Relaxed crystal structures

AlBO3 (P213), relaxed in r2SCAN:
{"group": "P2_13", "cell": {"a": 5.473}, "sites": [["Al", "4a", 0.0672, 0.0672, 0.0672], ["B", "4a", 0.4496, 0.4496, 0.4496], ["O", "12b", 0.2724, 0.6215, 0.4977]]}

AlOF (I4/mmm), relaxed in r2SCAN:
{"group": "I4/mmm", "cell": {"a": 8.115, "c": 3.659}, "sites": [["Al", "8i", 0.3131, 0, 0], ["O", "8j", 0.1564, 0.5, 0], ["F", "8h", 0.1579, 0.1579, 0]]}

AlOF (P4/mmm), relaxed in r2SCAN:
{"group": "P4/mmm", "cell": {"a": 2.695, "c": 3.629}, "sites": [["Al", "1a", 0, 0, 0], ["O", "1c", 0.5, 0.5, 0], ["F", "1b", 0, 0, 0.5]]}
